Relaxed surfaces of YRh2 (P63/mmc)

Miller indices refer to the conventional cell with roughly a = 5.3 Å, c = 17.3 Å. A slab's termination, or an adsorbate's site, needn't be the most stable one. Unless it was free, the lattice is the bulk crystal's, which may come from another functional.

A (0001) slab (32 Rh and 16 Y atoms), relaxed in r2SCAN with the first 26 atoms held:
48
Lattice="5.296 0 0 0 9.173 0 0 0 32.6714" pbc="T T F"
Y 0 0 11.945
Y 2.648 4.586 11.945
Rh 0 3.058 12.539
Rh 2.648 7.644 12.539
Y 2.648 1.529 13.062
Y 0 6.115 13.062
Rh 0 1.507 14.699
Rh 1.343 3.833 14.699
Rh 3.953 3.833 14.699
Rh 2.648 6.093 14.699
Rh 1.305 8.42 14.699
Rh 3.991 8.42 14.699
Y 2.648 1.529 16.336
Y 0 6.115 16.336
Rh 0 3.058 16.859
Rh 2.648 7.644 16.859
Y 0 0 17.452
Y 2.648 4.586 17.452
Rh 2.648 0 19.042
Rh 1.324 2.293 19.042
Rh 3.972 2.293 19.042
Rh 0 4.586 19.042
Rh 1.324 6.88 19.042
Rh 3.972 6.88 19.042
Y 0 0 20.631
Y 2.648 4.586 20.631
Y 2.648 7.608 7.923
Rh 2.648 1.238 8.177
Rh 0 6.332 8.219
Y 0 0.441 8.656
Y 2.648 4.244 8.718
Rh 0 4.596 10.316
Rh 1.337 2.301 10.423
Rh 3.959 2.301 10.423
Rh 1.305 6.858 10.41
Rh 3.991 6.858 10.41
Rh 2.648 0.011 10.452
Rh 2.648 1.544 21.194
Rh 0 6.119 21.177
Y 0 3.053 21.625
Y 2.648 7.644 22.121
Rh 1.29 0.814 23.284
Rh 4.006 0.814 23.284
Rh 1.321 5.257 23.265
Rh 3.975 5.257 23.265
Rh 0 7.653 23.274
Rh 2.648 3.046 23.355
Y 0 3.034 24.719

A (0001) slab (16 Rh and 8 Y atoms), relaxed in r2SCAN with the first 12 atoms held:
24
Lattice="5.296 0 0 -2.648 4.5865 0 0 0 32.1484" pbc="T T F"
Rh 0 3.058 12.016
Y 2.648 1.529 12.539
Rh 0 1.507 14.176
Rh -1.343 3.833 14.176
Rh 1.343 3.833 14.176
Y 2.648 1.529 15.813
Rh 0 3.058 16.336
Y 0 0 16.929
Rh 2.648 0 18.519
Rh -1.324 2.293 18.519
Rh 1.324 2.293 18.519
Y 0 0 20.108
Rh 2.648 1.529 7.765
Y 0 0 8.174
Rh 2.648 0.004 9.875
Rh 1.328 2.291 9.875
Rh 3.968 2.291 9.875
Y 0 0 11.412
Rh 2.648 1.529 20.709
Y 0 3.058 21.123
Rh 1.31 0.757 22.818
Rh 3.986 0.757 22.818
Rh 2.648 3.073 22.818
Y 0 3.058 24.23

A (10-10) slab (48 Rh and 24 Y atoms), relaxed in r2SCAN:
72
Lattice="5.296 0 0 0 17.3714 0 0 0 29.0594" pbc="T T F"
Rh 2.648 8.539 7.711
Y 0 7.327 7.82
Y 0 1.579 7.951
Rh 1.254 4.343 8.601
Rh 4.042 4.343 8.601
Y 2.648 11.128 9.04
Rh 0 13 9.112
Y 2.648 14.758 9.159
Rh 2.648 2.203 9.296
Rh 2.648 6.488 9.29
Rh 1.34 0.043 9.953
Rh 3.956 0.043 9.953
Rh 1.329 8.657 10.042
Rh 3.967 8.657 10.042
Rh 0 15.212 10.635
Rh 0 10.843 10.682
Y 0 2.78 10.842
Rh 2.648 4.333 10.815
Y 0 5.983 10.782
Rh 1.333 13.026 11.36
Rh 3.963 13.026 11.36
Rh 0 0.024 12.184
Y 2.648 10.307 12.22
Y 2.648 15.763 12.197
Y 2.648 1.582 12.284
Y 2.648 7.11 12.319
Rh 0 8.68 12.284
Rh 1.339 4.354 13.071
Rh 3.957 4.354 13.071
Rh 2.648 13.023 13.637
Y 0 11.396 13.71
Y 0 14.653 13.677
Rh 0 2.185 13.799
Rh 0 6.504 13.829
Rh 1.323 17.364 14.479
Rh 3.973 17.364 14.479
Rh 1.325 8.678 14.58
Rh 3.971 8.678 14.58
Rh 2.648 15.19 15.23
Y 2.648 2.711 15.35
Rh 2.648 10.871 15.261
Rh 0 4.338 15.423
Y 2.648 5.967 15.382
Rh 1.309 13.04 15.989
Rh 3.987 13.04 15.989
Y 0 15.795 16.741
Y 0 1.621 16.839
Y 0 10.268 16.776
Rh 2.648 17.366 16.775
Y 0 7.077 16.862
Rh 2.648 8.71 16.876
Rh 1.315 4.34 17.699
Rh 3.981 4.34 17.699
Y 2.648 11.465 18.218
Rh 0 13.019 18.244
Y 2.648 14.668 18.277
Rh 2.648 2.157 18.378
Rh 2.648 6.527 18.425
Rh 1.319 17.343 19.018
Rh 3.977 17.343 19.018
Rh 1.308 8.729 19.106
Rh 3.988 8.729 19.106
Rh 0 10.889 19.764
Rh 0 15.174 19.77
Rh 2.648 4.315 19.947
Y 0 6.072 19.9
Y 0 2.442 20.02
Rh 1.394 13.029 20.458
Rh 3.902 13.029 20.458
Y 2.648 10.264 21.108
Y 2.648 16.013 21.239
Rh 0 17.225 21.348

A (10-11) slab (48 Rh and 24 Y atoms), relaxed in r2SCAN with the first 27 atoms held:
72
Lattice="5.296 0 0 2.648 17.9667 0 0 0 28.2219" pbc="T T F"
Y 2.648 0.665 11.703
Rh 5.296 2.242 12.142
Y 2.648 14.088 12.085
Y 5.296 9.453 12.442
Y 2.648 3.83 12.539
Rh 1.324 6.642 12.49
Rh 3.972 6.642 12.49
Rh 5.296 15.625 12.49
Rh 2.648 11.041 12.839
Y 2.648 17.162 12.896
Y 5.296 12.618 13.278
Rh 2.648 8.557 13.787
Rh 1.305 1.665 14.327
Rh 3.991 1.665 14.327
Y 5.296 4.52 14.302
Rh 5.296 17.345 14.526
Rh 2.648 6.056 14.707
Rh 3.972 15.04 14.707
Rh 6.62 15.04 14.707
Rh 2.648 12.734 14.889
Y 5.296 7.593 15.113
Rh 3.991 10.448 15.088
Rh 6.601 10.448 15.088
Rh 2.648 3.555 15.628
Y 2.648 17.461 16.137
Y 5.296 12.918 16.519
Rh 2.648 1.071 16.576
Y 5.296 15.29 7.844
Rh 2.648 3.946 7.912
Y 2.648 10.388 7.946
Y 5.296 4.888 8.115
Rh 2.648 16.672 8.06
Rh 1.356 7.739 8.159
Rh 3.94 7.738 8.159
Y 2.647 0.732 8.425
Rh 5.296 12.306 8.386
Y 2.648 13.681 8.959
Rh 5.296 9.671 9.295
Rh 1.347 2.805 9.932
Rh 3.948 2.804 9.932
Y 2.648 5.729 9.897
Rh 5.295 0.513 10.045
Rh 5.296 7.216 10.304
Rh 3.969 16.222 10.278
Rh 6.623 16.221 10.279
Rh 5.296 13.888 10.514
Rh 3.974 11.56 10.585
Rh 6.618 11.56 10.586
Y 2.648 8.751 10.703
Rh 5.296 4.727 11.204
Rh 1.35 5.466 16.948
Rh 3.947 5.465 16.948
Y 2.648 8.394 16.881
Rh 2.648 14.445 16.903
Y 5.296 2.704 16.971
Y 5.296 15.957 17.229
Rh 5.296 9.947 17.252
Y 2.648 11.518 18.072
Rh 5.296 7.388 18.18
Rh 1.318 0.453 18.718
Rh 3.978 0.452 18.717
Y 2.648 3.16 18.906
Rh 2.648 16.203 18.889
Rh 5.296 4.87 19.062
Rh 4.003 13.979 19.067
Rh 6.59 13.979 19.067
Rh 5.296 11.669 19.173
Rh 3.936 9.265 19.388
Rh 6.657 9.264 19.388
Y 2.648 6.577 19.546
Rh 5.295 2.47 19.758
Y 5.296 16.359 20.311

A (10-12) slab (48 Rh and 24 Y atoms), relaxed in r2SCAN with the first 26 atoms held:
72
Lattice="5.296 0 0 0 19.6446 0 0 0 27.1045" pbc="T T F"
Rh 2.648 8.676 11.343
Rh 2.648 6.042 11.706
Y 0 16.326 11.95
Rh 2.648 3.397 12.038
Rh 0 13.22 12.038
Y 0 10.113 12.127
Rh 2.648 0.753 12.371
Rh 2.648 17.764 12.734
Y 0 4.803 12.781
Y 2.648 14.625 12.781
Rh 1.305 7.589 13.4
Rh 3.991 7.589 13.4
Y 0 19.221 13.479
Rh 2.648 9.862 13.723
Rh 1.324 2.327 14.066
Rh 3.972 2.327 14.066
Rh 1.324 12.149 14.066
Rh 3.972 12.149 14.066
Rh 0 14.436 14.41
Y 2.648 5.076 14.654
Rh 1.343 16.708 14.733
Rh 3.953 16.708 14.733
Rh 0 6.534 15.399
Y 0 9.673 15.352
Y 2.648 19.495 15.352
Rh 0 3.9 15.762
Rh 0 8.012 7.981
Rh 2.648 15.65 8.03
Rh 0 5.473 8.131
Y 2.648 18.442 8.148
Y 2.648 12.224 8.27
Rh 0 2.795 8.497
Y 2.648 6.794 8.561
Y 0 16.24 8.572
Rh 0 0.225 8.689
Y 2.648 2.071 9.26
Rh 1.335 9.74 9.383
Rh 3.961 9.74 9.383
Rh 0 11.943 9.744
Rh 1.347 14.2 10.025
Rh 3.949 14.2 10.025
Rh 1.311 4.507 10.092
Rh 3.985 4.507 10.092
Rh 2.648 16.514 10.448
Y 0 7.203 10.583
Rh 1.294 18.847 10.675
Rh 4.002 18.847 10.675
Y 0 1.956 11.261
Y 2.648 11.791 11.39
Y 2.648 14.043 16.038
Rh 0 1.268 16.143
Y 2.648 7.981 16.097
Rh 2.648 11.025 16.077
Rh 0 18.263 16.415
Rh 0 15.618 16.732
Y 2.648 2.643 16.8
Rh 1.355 5.479 17.442
Rh 3.941 5.479 17.442
Y 0 12.422 17.36
Y 2.648 16.963 17.413
Rh 0 7.714 17.725
Rh 1.341 9.893 18.037
Rh 3.955 9.893 18.037
Rh 1.396 0.115 18.099
Rh 3.9 0.115 18.099
Rh 2.648 12.357 18.365
Y 0 2.913 18.739
Rh 1.311 14.719 18.69
Rh 3.985 14.719 18.69
Rh 2.648 3.88 19.102
Y 2.648 7.427 19.195
Y 0 17.726 19.283

A (10-13) slab (48 Rh and 24 Y atoms), relaxed in r2SCAN with the first 27 atoms held:
72
Lattice="5.296 0 0 2.648 22.1605 0 0 0 26.2594" pbc="T T F"
Rh 1.305 4.985 11.245
Rh 3.991 4.985 11.245
Y 5.296 13.84 11.419
Y 5.296 19.18 11.748
Y 2.648 12.015 11.924
Y 2.648 2.285 12.018
Rh 2.648 7.16 11.979
Rh 2.648 15.109 12.452
Rh 2.648 17.765 12.578
Rh 1.324 9.346 12.735
Rh 3.972 9.346 12.735
Rh 2.648 20.426 12.735
Rh 5.296 0.926 12.892
Rh 5.296 3.582 13.017
Y 5.296 6.676 13.546
Rh 5.296 11.531 13.491
Y 5.296 16.406 13.451
Y 5.296 21.672 13.722
Y 2.648 4.851 14.051
Rh 3.953 13.706 14.224
Rh 6.639 13.706 14.224
Rh 2.648 7.922 14.532
Rh 3.972 19.002 14.532
Rh 6.62 19.002 14.532
Rh 1.343 2.138 14.841
Rh 3.953 2.138 14.841
Y 2.648 10.992 15.014
Rh 1.336 7.867 7.881
Rh 3.96 7.867 7.881
Y 2.648 21.954 8.318
Y 5.296 5.376 8.354
Rh 5.296 10.068 8.522
Y 5.296 14.933 8.464
Rh 5.296 20.648 9.006
Rh 5.296 18.137 9.086
Rh 2.648 1.205 9.203
Rh 3.98 12.317 9.246
Rh 6.612 12.317 9.246
Rh 2.648 3.707 9.381
Rh 2.648 6.382 9.466
Y 2.648 9.675 9.608
Y 2.648 18.925 9.753
Rh 2.648 14.411 9.903
Y 5.296 2.441 10.184
Y 5.296 7.82 10.489
Rh 3.998 16.511 10.647
Rh 6.594 16.511 10.647
Rh 3.97 21.865 10.926
Rh 6.622 21.865 10.926
Rh 5.296 10.85 10.986
Y 2.648 16.295 15.365
Rh 5.296 4.33 15.51
Y 5.296 9.211 15.469
Y 2.648 21.535 15.505
Rh 5.296 12.318 16.077
Rh 5.296 14.947 16.105
Rh 1.307 6.511 16.278
Rh 3.989 6.511 16.278
Rh 5.296 17.672 16.326
Rh 5.296 20.375 16.382
Rh 2.648 0.75 16.586
Rh 2.648 8.638 17.043
Y 2.648 13.535 17.214
Y 2.648 4.294 17.426
Y 2.648 18.711 17.422
Y 5.296 2.039 17.474
Rh 1.307 10.724 17.598
Rh 3.989 10.724 17.598
Rh 3.95 16.162 17.943
Rh 6.642 16.162 17.943
Rh 5.296 4.752 18.041
Y 5.296 7.882 18.382

A (11-24) slab (80 Rh and 40 Y atoms), relaxed in r2SCAN with the first 36 atoms held:
120
Lattice="9.173 0 0 0 20.3459 0 0 0 26.6044" pbc="T T F"
Y 4.586 4.68 11.344
Y 3.058 9.726 11.32
Y 4.586 14.853 11.344
Y 6.115 19.899 11.32
Rh 1.507 0.951 12.172
Rh 0 6.037 12.172
Rh 7.666 11.124 12.172
Rh 0 16.21 12.172
Y 6.115 2.348 13.024
Y 4.586 7.394 12.999
Y 3.058 12.521 13.024
Y 4.586 17.567 12.999
Rh 3.833 0.252 13.318
Rh 8.42 0.271 13.286
Rh 3.058 2.795 13.296
Rh 2.293 5.348 13.302
Rh 6.88 5.348 13.302
Rh 1.529 7.901 13.308
Rh 0.753 10.444 13.286
Rh 5.34 10.425 13.318
Rh 6.115 12.968 13.296
Rh 2.293 15.521 13.302
Rh 6.88 15.521 13.302
Rh 7.644 18.074 13.308
Y 0 3.302 13.605
Y 7.644 8.348 13.58
Y 0 13.475 13.605
Y 1.529 18.521 13.58
Rh 4.586 4.659 14.433
Rh 3.08 9.745 14.433
Rh 4.586 14.832 14.433
Rh 6.093 19.918 14.433
Y 1.529 0.97 15.285
Y 0 6.016 15.26
Y 7.644 11.143 15.285
Y 0 16.189 15.26
Rh -0.001 8.842 7.941
Rh 0.001 19.015 7.941
Y 4.459 9.883 8.406
Y 4.714 20.056 8.406
Y 6.04 5.159 8.526
Y 3.133 15.332 8.526
Rh 8.442 3.142 8.823
Rh 6.962 8.13 8.839
Rh 0.731 13.315 8.823
Rh 2.211 18.303 8.839
Rh 7.574 0.468 8.928
Rh 3.685 2.997 8.909
Rh 3.079 5.469 8.932
Y 0.167 6.028 8.914
Rh 2.293 8.107 8.901
Rh 1.599 10.641 8.928
Rh 5.488 13.17 8.909
Rh 6.094 15.642 8.932
Y 9.006 16.201 8.914
Rh 6.88 18.28 8.901
Y 1.41 1.005 8.973
Y 7.763 11.178 8.973
Rh 6.05 2.395 9.859
Rh 4.602 7.387 9.88
Rh 3.123 12.568 9.859
Rh 4.571 17.56 9.88
Y 9.166 8.762 10.744
Y 0.007 18.935 10.744
Y 1.512 3.726 10.8
Y 7.661 13.899 10.8
Rh 3.854 1.626 11.018
Rh 7.608 4.225 11.031
Rh 6.884 6.733 11.038
Rh 6.105 9.296 11
Rh 5.319 11.799 11.018
Rh 1.565 14.398 11.031
Rh 2.288 16.906 11.038
Rh 3.068 19.469 11
Rh 8.385 1.681 11.068
Rh 2.3 6.746 11.093
Rh 0.788 11.854 11.068
Rh 6.873 16.918 11.093
Rh 2.254 3.939 15.517
Rh 5.337 9.026 15.532
Rh 6.919 14.112 15.517
Rh 3.836 19.199 15.532
Rh 7.641 1.408 15.568
Rh 6.897 3.986 15.607
Rh 6.132 6.493 15.578
Rh 0.763 9.075 15.585
Rh 1.532 11.581 15.568
Rh 2.276 14.159 15.607
Rh 3.041 16.666 15.578
Rh 8.41 19.248 15.585
Y 4.594 1.914 15.839
Y 3.082 6.97 15.823
Y 4.579 12.087 15.839
Y 6.091 17.142 15.823
Rh 9.129 3.248 16.731
Rh 0.044 13.421 16.731
Rh 7.677 8.457 16.777
Rh 1.496 18.63 16.777
Y 4.487 4.621 17.617
Y 4.686 14.794 17.617
Rh 3.114 0.12 17.667
Rh 2.291 2.529 17.696
Rh 1.521 5.153 17.694
Rh 0.814 7.659 17.67
Y 3.178 9.723 17.667
Rh 6.059 10.293 17.667
Rh 6.882 12.702 17.696
Rh 7.652 15.326 17.694
Rh 8.359 17.832 17.67
Y 5.995 19.896 17.667
Rh 6.762 2.438 17.781
Rh 5.354 7.606 17.776
Rh 2.41 12.611 17.781
Rh 3.819 17.779 17.776
Y 7.768 5.818 18.115
Y 1.405 15.99 18.115
Y 0.11 0.69 18.163
Y 9.063 10.863 18.163
Rh 3.103 6.965 18.66
Rh 6.07 17.138 18.66

A (11-20) slab (64 Rh and 32 Y atoms), relaxed in r2SCAN:
96
Lattice="9.173 0 0 0 17.3714 0 0 0 25.892" pbc="T T F"
Rh 8.127 4.247 7.912
Rh 7.055 8.621 7.903
Rh 2.118 8.75 7.903
Rh 1.046 13.124 7.912
Y 0.101 7.045 8.793
Y 9.072 10.326 8.793
Y 0.164 1.755 8.908
Y 6.085 2.712 8.943
Y 3.088 14.659 8.943
Y 9.009 15.616 8.908
Y 6.05 6.109 8.954
Y 3.123 11.262 8.954
Rh 4.586 0 9.132
Rh 1.472 4.359 9.118
Rh 4.586 8.686 9.148
Rh 7.701 13.012 9.118
Rh 3.065 2.153 9.249
Rh 3.013 6.581 9.202
Rh 6.16 10.79 9.202
Rh 6.108 15.218 9.249
Rh 6.964 0.135 10.096
Rh 2.209 17.236 10.096
Rh 3.857 4.399 10.172
Rh 5.316 12.972 10.172
Rh 8.451 4.407 10.428
Rh 0.722 12.964 10.428
Rh 6.88 8.641 10.487
Rh 2.293 8.73 10.487
Rh 0 0 11.48
Y 4.606 1.58 11.591
Rh 7.68 2.207 11.57
Y 1.549 2.739 11.64
Rh 6.08 4.342 11.563
Y 1.498 6.016 11.647
Y 7.675 11.355 11.647
Rh 3.093 13.029 11.563
Y 7.624 14.632 11.64
Rh 1.493 15.164 11.57
Y 4.567 15.791 11.591
Rh 7.647 6.511 11.691
Y 4.56 7.112 11.699
Rh 0 8.686 11.684
Y 4.613 10.259 11.699
Rh 1.526 10.861 11.691
Rh 2.288 0.011 12.782
Rh 3.8 4.358 12.818
Rh 5.372 13.013 12.818
Rh 6.885 17.36 12.782
Rh 8.387 4.327 13.074
Rh 2.299 8.697 13.11
Rh 6.874 8.675 13.11
Rh 0.786 13.044 13.074
Rh 4.586 0 14.208
Y 9.147 1.574 14.193
Rh 3.06 2.175 14.201
Y 6.084 2.67 14.245
Y 3.089 14.702 14.245
Rh 6.113 15.196 14.201
Y 0.026 15.798 14.193
Rh 1.494 4.343 14.329
Y 6.135 5.947 14.252
Rh 3.094 6.478 14.322
Y 0.02 7.105 14.301
Y 9.153 10.266 14.301
Rh 6.079 10.893 14.322
Y 3.038 11.425 14.252
Rh 7.679 13.028 14.329
Rh 4.586 8.686 14.412
Rh 2.293 0.044 15.406
Rh 6.88 17.327 15.406
Rh 3.865 4.278 15.464
Rh 5.308 13.093 15.464
Rh 8.444 4.287 15.72
Rh 0.729 13.085 15.72
Rh 2.378 8.55 15.796
Rh 6.795 8.821 15.796
Rh 7.651 6.532 16.643
Rh 1.522 10.839 16.643
Rh 0 0 16.744
Rh 7.599 2.105 16.69
Rh 1.574 15.267 16.69
Rh 6.058 4.327 16.774
Rh 0 8.686 16.76
Rh 3.115 13.045 16.774
Y 1.463 2.577 16.938
Y 1.498 5.974 16.949
Y 7.675 11.398 16.949
Y 7.71 14.795 16.938
Y 4.75 6.93 16.984
Y 4.423 10.441 16.984
Y 4.687 1.64 17.099
Y 4.486 15.731 17.099
Rh 2.468 0.064 17.989
Rh 3.54 4.438 17.98
Rh 5.633 12.933 17.98
Rh 6.705 17.307 17.989

A (20-21) slab (80 Rh and 40 Y atoms), relaxed in r2SCAN with the first 39 atoms held:
120
Lattice="5.296 0 0 2.648 35.0442 0 0 0 26.5743" pbc="T T F"
Rh 3.991 21.429 11.239
Rh 6.601 21.429 11.239
Rh 2.648 3.902 11.271
Y 5.296 27.409 11.268
Y 5.296 5.528 11.464
Rh 2.648 19.186 11.725
Y 5.296 32.868 11.989
Rh 5.296 10.375 12.104
Rh 1.324 16.922 12.197
Rh 3.972 16.922 12.197
Rh 2.648 34.444 12.197
Rh 2.648 23.469 12.29
Y 2.648 0.975 12.405
Rh 5.296 14.658 12.669
Y 2.648 28.316 12.93
Y 2.648 6.435 13.126
Rh 5.296 29.941 13.123
Rh 1.343 12.415 13.155
Rh 3.953 12.415 13.155
Rh 5.296 8.011 13.334
Y 5.296 19.504 13.309
Rh 3.972 25.533 13.334
Rh 6.62 25.533 13.334
Y 2.648 31.561 13.359
Rh 1.343 3.607 13.512
Rh 3.953 3.607 13.512
Y 2.648 9.586 13.542
Rh 2.648 21.124 13.545
Y 5.296 22.75 13.737
Rh 5.296 1.364 13.998
Y 2.648 15.046 14.263
Rh 5.296 27.597 14.377
Rh 5.296 16.622 14.471
Rh 3.972 34.144 14.471
Rh 6.62 34.144 14.471
Rh 5.296 5.646 14.564
Y 2.648 18.197 14.679
Rh 5.296 31.88 14.943
Y 5.296 10.493 15.204
Rh 2.648 0.11 7.684
Rh 4 17.546 7.807
Rh 6.592 17.546 7.807
Y 5.296 1.307 7.937
Rh 5.296 24.041 8.094
Rh 2.648 15.254 8.287
Y 5.296 28.833 8.405
Y 5.296 6.766 8.526
Rh 2.648 30.577 8.599
Rh 1.309 12.985 8.744
Rh 3.987 12.985 8.744
Y 2.648 19.987 8.666
Y 5.296 32.45 8.716
Rh 2.648 8.634 8.787
Y 5.296 10.167 8.936
Rh 4.002 26.176 8.924
Rh 6.59 26.176 8.924
Rh 5.296 21.694 9.022
Rh 1.269 4.175 9.072
Rh 4.027 4.175 9.072
Y 2.648 23.505 9.088
Y 5.296 15.534 9.367
Rh 2.648 1.963 9.494
Rh 2.648 28.227 9.811
Rh 2.648 6.275 9.987
Rh 2.648 17.253 9.994
Rh 3.976 34.76 9.985
Rh 6.616 34.76 9.985
Y 5.296 18.698 10.131
Rh 2.648 32.505 10.383
Y 2.648 11.134 10.654
Rh 3.988 30.266 10.843
Rh 6.604 30.266 10.843
Rh 5.296 12.706 10.893
Y 5.296 24.239 10.879
Y 5.296 2.316 11.047
Rh 1.32 8.306 11.035
Rh 3.976 8.306 11.035
Y 2.648 14.378 11.05
Rh 2.648 25.843 11.087
Rh 2.648 12.091 15.408
Y 2.648 23.671 15.37
Rh 3.951 29.646 15.432
Rh 6.641 29.646 15.432
Y 5.296 13.682 15.53
Y 2.648 1.685 15.579
Rh 1.319 7.723 15.637
Rh 3.977 7.723 15.637
Rh 5.296 25.22 15.577
Rh 5.296 3.3 15.752
Rh 3.962 20.814 15.827
Rh 6.63 20.814 15.827
Y 2.648 26.835 15.781
Y 2.648 4.933 16.013
Rh 5.296 18.558 16.291
Y 2.648 32.416 16.424
Rh 2.648 9.745 16.693
Rh 1.335 16.286 16.702
Rh 3.961 16.286 16.702
Rh 5.296 22.862 16.848
Rh 5.296 33.837 16.784
Rh 2.648 14.069 17.145
Y 5.296 0.636 17.335
Rh 1.277 11.865 17.604
Rh 4.019 11.865 17.604
Y 5.296 27.564 17.586
Rh 2.648 29.54 17.667
Y 5.296 5.883 17.773
Y 2.648 18.76 17.824
Rh 3.944 24.916 17.751
Rh 6.648 24.916 17.751
Y 5.296 31.032 17.762
Rh 1.316 3.16 17.903
Rh 3.98 3.16 17.903
Rh 2.648 7.412 17.897
Rh 5.296 20.511 18.073
Rh 2.648 0.872 18.239
Y 5.296 9.286 18.163
Y 2.648 22.293 18.259
Y 5.296 14.526 18.546
Rh 2.648 27.131 18.503

A (11-23) slab (80 Rh and 40 Y atoms), relaxed in r2SCAN with the first 43 atoms held:
120
Lattice="9.173 0 0 4.5865 19.1016 0 0 0 27.3407" pbc="T T F"
Rh 6.115 13.813 11.558
Rh 9.926 11.306 11.847
Y 9.173 14.353 11.805
Rh 1.507 1.747 11.864
Y 4.586 8.243 11.923
Rh 5.34 11.29 11.882
Rh 10.702 8.783 12.17
Y 7.644 9.259 12.388
Y 6.115 3.236 12.545
Rh 2.293 6.247 12.466
Rh 6.88 6.247 12.466
Rh 4.586 15.798 12.466
Rh 3.058 3.711 12.763
Y 9.173 4.251 13.009
Rh 3.833 1.188 13.086
Rh 8.42 1.204 13.051
Rh 3.08 10.747 13.068
Y 9.173 17.243 13.127
Rh 12.231 17.783 13.374
Y 6.115 18.259 13.592
Rh 4.586 5.696 13.67
Y 7.644 12.236 13.749
Rh 6.88 15.247 13.67
Rh 11.466 15.247 13.67
Rh 10.702 12.711 13.967
Y 4.586 13.251 14.213
Rh 6.093 0.646 14.272
Y 9.173 7.142 14.331
Rh 5.34 10.204 14.255
Rh 9.926 10.189 14.29
Rh 6.115 7.682 14.578
Y 3.058 8.157 14.796
Rh 2.293 5.146 14.874
Rh 6.88 5.146 14.874
Rh 9.173 14.697 14.874
Y 1.529 2.134 14.953
Rh 7.644 2.61 15.171
Y 4.586 3.15 15.418
Rh 3.833 0.103 15.459
Rh 8.42 0.087 15.494
Rh 7.666 9.646 15.476
Y 4.586 16.142 15.535
Rh 7.644 16.682 15.782
Y 6.076 5.013 7.827
Rh 4.605 18.041 7.899
Y 4.746 0.075 8.251
Rh 8.485 3.53 8.291
Rh 3.088 5.69 8.28
Rh 3.691 3.246 8.36
Y 9.298 6.292 8.365
Rh 12.272 12.984 8.496
Rh 7.638 0.842 8.708
Y 1.453 1.347 8.656
Y 7.795 14.325 8.918
Rh 6.829 17.507 8.908
Rh 11.474 17.455 8.962
Rh 4.603 7.702 9.051
Y 4.468 15.426 9.246
Rh 10.686 14.888 9.284
Rh 6.072 2.8 9.449
Y 8.898 9.57 9.451
Rh 5.328 12.427 9.504
Rh 9.999 12.394 9.569
Y 3.149 10.326 9.775
Rh 6.058 9.801 9.868
Rh 6.943 7.304 9.954
Rh 2.255 7.43 10.05
Rh 9.147 16.879 10.003
Y 1.555 4.234 10.247
Rh 7.633 4.798 10.41
Rh 7.663 11.865 10.622
Rh 3.863 2.243 10.656
Rh 8.398 2.29 10.687
Y 4.585 5.319 10.662
Y 4.606 18.318 10.73
Rh 7.64 18.866 10.958
Y 6.127 0.234 11.197
Rh 9.181 6.816 11.244
Rh 6.885 16.302 11.228
Y 12.26 13.306 11.334
Rh 11.468 16.357 11.301
Rh 11.505 14.111 16.032
Y 10.674 17.21 16.009
Rh 9.176 4.574 16.081
Y 3.039 11.12 16.133
Rh 6.864 14.187 16.125
Rh 6.116 11.616 16.364
Rh 9.966 9.056 16.638
Y 9.168 12.134 16.598
Y 4.635 6.063 16.699
Rh 5.328 9.132 16.7
Rh 6.086 18.65 16.71
Rh 10.728 6.55 16.962
Rh 6.879 3.987 17.188
Rh 2.302 4.085 17.229
Y 7.691 7.071 17.174
Rh 4.63 13.568 17.326
Rh 3.075 1.557 17.551
Y 5.966 1.074 17.723
Rh 12.933 18.025 17.745
Rh 3.1 8.541 17.945
Rh 8.406 18.022 17.857
Y 9.275 15.04 18.024
Y 9.326 1.86 18.072
Rh 12.226 15.543 18.072
Rh 4.578 3.599 18.405
Rh 7.003 12.863 18.45
Rh 11.455 12.956 18.355
Y 5.984 16.26 18.405
Rh 10.666 10.542 18.624
Y 7.735 10.013 18.659
Rh 10.65 17.449 18.833
Rh 9.871 7.906 19.026
Rh 5.485 8.039 18.953
Y 4.455 11.196 19.031
Y 9.131 4.942 19.183
Rh 6.137 5.602 19.161
Y 3.154 5.985 19.542
Rh 7.037 3.117 19.574
Rh 2.164 3.246 19.629
